Relaxed structures: C2/m Ga2O3(100) on F-43m InP(100)

2 cells of Ga2O3(100) on 2 of InP(100), with [010] along [001]; the film is strained by +1.4% and −3.2% in the plane and +1.1% along its normal. The learned potential PET-MAD placed the film on the substrate, for up to three pairs of terminations. DFT then relaxed up to 6 Å on each side of the interface, with the rest of the substrate held and the rest of the film rigid, and the same atoms of each slab alone.

The interface (32 Ga, 16 In, 48 O and 16 P atoms), relaxed in r2SCAN+rVV10:
112
Lattice="4.162 4.162 0 -4.162 4.162 0 0 0 60.48" pbc="T T F"
In -0.001 0.005 7.328
P 0.001 2.387 7.536
P 0.001 5.946 7.533
In -2.08 6.242 9.088
In 2.078 6.242 9.089
P -2.088 4.161 10.577
P 2.088 4.16 10.577
In 0 0 12.04
In 0 4.162 12.04
P 0 2.081 13.512
P 0 6.243 13.512
In -2.081 2.081 14.983
In 2.081 2.081 14.983
P -2.081 4.162 16.455
P 2.081 4.162 16.455
In 0 0 17.926
In 0 4.162 17.926
P 0 2.081 19.398
P 0 6.243 19.398
In -2.081 2.081 20.869
In 2.081 2.081 20.869
P -2.081 4.162 22.341
P 2.081 4.162 22.341
In 0 0 23.812
In 0 4.162 23.812
P -0.006 2.092 25.284
P 0.003 6.234 25.279
In 2.084 2.109 26.758
In 2.076 6.219 26.778
P -2.307 4.179 28.325
P 2.445 4.156 28.277
In 0.086 4.143 28.737
O -0.277 4.353 30.958
O 1.668 6.452 31.01
O 2.014 2.039 31.056
O 4.022 4.135 31.114
Ga -2.369 4.257 31.078
Ga -0.248 6.387 31.342
Ga 2.846 5.325 31.91
Ga 0.847 3.185 31.962
O -0.264 2.196 33.005
O 1.837 4.274 33.029
O -2.267 4.223 33.087
O -0.195 6.284 33.198
Ga -1.287 5.26 34.223
Ga 0.84 7.393 34.2
Ga -0.171 2.108 34.958
Ga 1.922 4.186 34.965
O 1.742 2.269 35.059
O 3.839 4.356 35.062
O 1.963 6.23 35.144
O -0.125 4.136 35.151
O -0.301 2.25 36.975
O 1.78 4.331 36.975
O -2.206 4.129 37.065
O -0.125 6.21 37.065
Ga -0.286 4.29 37.152
Ga 1.795 6.371 37.152
Ga 0.823 1.116 37.951
Ga 2.904 3.197 37.951
O 1.833 2.187 39.035
O 3.914 4.268 39.035
O -0.184 4.198 39.087
O 1.897 6.279 39.087
Ga -1.253 3.185 40.172
Ga 0.829 5.266 40.172
Ga 1.936 2.092 40.97
Ga 4.017 4.173 40.97
O -0.128 2.052 41.147
O 1.953 4.133 41.147
O -2.387 4.335 41.057
O -0.306 6.416 41.057
O 1.785 2.246 42.981
O 3.866 4.327 42.981
O -0.12 4.125 43.071
O 1.961 6.206 43.071
Ga -0.282 2.205 43.158
Ga 1.799 4.286 43.158
Ga -1.254 5.274 43.957
Ga 0.827 7.355 43.957
O -2.325 4.264 45.041
O -0.244 6.345 45.041
O -0.18 2.113 45.093
O 1.901 4.194 45.093
Ga 0.833 3.181 46.178
Ga 2.914 5.262 46.178
Ga -2.222 4.169 46.976
Ga -0.141 6.25 46.976
O -0.302 4.331 47.063
O 1.779 6.412 47.063
O 1.957 2.048 47.153
O 4.038 4.129 47.153
O -0.081 2.017 49.048
O 2 4.098 49.048
O -2.381 4.32 48.978
O -0.3 6.401 48.978
Ga 1.829 2.188 49.195
Ga 3.91 4.269 49.195
Ga -1.232 3.167 49.878
Ga 0.849 5.248 49.878
O -0.22 4.236 50.94
O 1.861 6.317 50.94
O 1.897 2.118 51.147
O 3.978 4.199 51.147
Ga 0.85 1.084 52.254
Ga 2.931 3.165 52.254
Ga -0.198 4.21 52.834
Ga 1.883 6.291 52.834
O -0.334 2.267 53.103
O -2.138 4.069 53.124
O 1.747 4.348 53.103
O -0.057 6.151 53.124

The strained slab of C2/m Ga2O3(100) alone (32 Ga and 48 O atoms), relaxed in r2SCAN+rVV10:
80
Lattice="4.162 4.162 0 -4.162 4.162 0 0 0 35.84" pbc="T T F"
O 1.993 2.037 6.896
O 4.074 4.117 6.896
O -0.365 4.394 6.874
O 1.716 6.475 6.874
Ga -2.305 4.254 7.154
Ga -0.224 6.335 7.154
Ga 0.81 3.219 7.742
Ga 2.891 5.3 7.742
O -0.238 2.187 8.846
O 1.843 4.267 8.846
O -2.284 4.234 9.046
O -0.203 6.315 9.046
Ga -1.27 5.301 10.109
Ga 0.811 7.382 10.109
Ga -0.169 2.117 10.799
Ga 1.912 4.198 10.799
O 1.741 2.288 10.935
O 3.822 4.369 10.935
O -0.119 4.147 11.005
O 1.962 6.228 11.005
O -0.298 2.255 12.832
O 1.783 4.336 12.832
O -2.203 4.134 12.922
O -0.122 6.215 12.922
Ga -0.283 4.295 13.009
Ga 1.798 6.375 13.009
Ga 0.825 1.12 13.808
Ga 2.906 3.201 13.808
O 1.836 2.192 14.892
O -0.181 4.202 14.944
O 3.917 4.272 14.892
O 1.9 6.283 14.944
Ga -1.25 3.19 16.029
Ga 0.831 5.271 16.029
Ga 1.938 2.097 16.826
Ga 4.02 4.178 16.826
O -2.384 4.34 16.914
O -0.304 6.421 16.914
O -0.125 2.057 17.003
O 1.956 4.138 17.003
O 1.787 2.25 18.838
O 3.868 4.332 18.838
O -0.118 4.13 18.928
O 1.963 6.211 18.928
Ga -0.279 2.209 19.015
Ga 1.802 4.29 19.015
Ga -1.252 5.278 19.814
Ga 0.829 7.359 19.814
O -0.177 2.117 20.95
O 1.904 4.198 20.95
O -2.322 4.268 20.898
O -0.241 6.349 20.898
Ga 0.835 3.186 22.035
Ga 2.916 5.267 22.035
Ga -2.219 4.174 22.832
Ga -0.138 6.255 22.832
O -0.299 4.335 22.92
O 1.782 6.416 22.92
O 1.96 2.053 23.009
O 4.041 4.134 23.009
O -2.379 4.324 24.835
O -0.298 6.405 24.835
O -0.078 2.022 24.904
O 2.002 4.103 24.904
Ga 1.832 2.192 25.051
Ga 3.913 4.273 25.051
Ga -1.23 3.171 25.734
Ga 0.851 5.253 25.734
O -0.217 4.24 26.797
O 1.864 6.321 26.797
O 1.9 2.122 27.003
O 3.981 4.203 27.003
Ga 0.853 1.088 28.11
Ga 2.933 3.169 28.11
Ga -0.195 4.215 28.69
Ga 1.886 6.296 28.69
O -0.331 2.271 28.959
O -2.135 4.074 28.98
O 1.75 4.352 28.959
O -0.054 6.155 28.98

The interface (32 Ga, 16 In, 48 O and 16 P atoms), relaxed in r2SCAN+rVV10:
112
Lattice="4.162 4.162 0 -4.162 4.162 0 0 0 60.48" pbc="T T F"
P 0.004 6.188 6.517
In -1.606 6.25 8.34
In 1.603 6.253 8.35
P 2.081 4.167 9.748
P -2.086 4.17 9.751
In -0.003 0.025 11.246
In -0.002 4.137 11.242
P 0 2.081 12.711
P 0 6.243 12.711
In -2.081 2.081 14.182
In 2.081 2.081 14.182
P -2.081 4.162 15.654
P 2.081 4.162 15.654
In 0 0 17.125
In 0 4.162 17.125
P 0 2.081 18.597
P 0 6.243 18.597
In -2.081 2.081 20.068
In 2.081 2.081 20.068
P -2.081 4.162 21.54
P 2.081 4.162 21.54
In 0 0 23.011
In 0 4.162 23.011
P 0 2.081 24.483
P 0 6.243 24.483
In -2.053 2.08 25.96
In 2.052 2.081 25.972
P -2.115 4.148 27.44
P 2.1 4.167 27.443
In -0.017 4.49 28.859
In -0.013 7.835 28.947
P -0.24 2.038 30.163
O 0.62 2.253 31.682
Ga -1.935 2.165 31.814
O -1.551 4.074 31.919
O 2.203 4.358 31.886
O 0.341 6.216 31.886
Ga 0.327 4.262 32.135
Ga -2.678 5.196 32.82
Ga -0.784 7.411 32.76
O -3.861 4.268 33.831
O -1.713 2.121 33.867
O -1.762 6.342 33.884
O 0.359 4.179 34.002
Ga -0.727 3.144 35.023
Ga 1.407 5.285 34.999
Ga -3.768 4.166 35.787
Ga -1.669 6.239 35.801
O -1.854 4.321 35.873
O 0.251 6.412 35.88
O 0.434 2.032 35.973
O 2.527 4.13 35.964
O -3.9 4.312 37.798
O -1.819 6.393 37.798
O -1.643 2.029 37.889
O 0.438 4.11 37.889
Ga 0.276 2.19 37.976
Ga 2.357 4.271 37.976
Ga -2.777 3.178 38.774
Ga -0.696 5.259 38.774
O 0.379 2.098 39.911
O -1.767 4.249 39.859
O 2.459 4.178 39.911
O 0.314 6.33 39.859
Ga -0.69 1.085 40.995
Ga 1.391 3.166 40.995
Ga -1.664 4.154 41.793
Ga 0.417 6.235 41.793
O -1.825 2.235 41.881
O 0.256 4.316 41.881
O -3.728 4.114 41.97
O -1.646 6.195 41.97
O -1.815 4.308 43.804
O 0.266 6.389 43.804
O 0.442 2.025 43.895
O 2.523 4.106 43.895
Ga -3.881 4.266 43.982
Ga -1.8 6.348 43.982
Ga -0.692 3.173 44.78
Ga 1.389 5.254 44.78
O -1.762 2.163 45.865
O -3.779 4.174 45.916
O 0.319 4.245 45.865
O -1.698 6.255 45.916
Ga -2.767 5.243 47.001
Ga -0.686 7.324 47.001
Ga -1.66 2.069 47.799
Ga 0.421 4.15 47.799
O 0.26 2.231 47.887
O 2.341 4.311 47.887
O -1.642 4.11 47.976
O 0.439 6.191 47.976
O -1.819 2.219 49.802
O 0.262 4.3 49.802
O -3.681 4.079 49.871
O -1.6 6.16 49.871
Ga -1.771 4.249 50.018
Ga 0.31 6.33 50.018
Ga -0.67 1.067 50.701
Ga 1.411 3.148 50.701
O 0.343 2.135 51.763
O 2.424 4.216 51.763
O -1.702 4.179 51.97
O 0.379 6.26 51.97
Ga -2.75 3.145 53.077
Ga -0.669 5.226 53.077
Ga 0.364 2.11 53.657
Ga 2.446 4.191 53.657
O -1.576 1.969 53.947
O 0.505 4.05 53.947
O -3.934 4.328 53.926
O -1.853 6.409 53.926
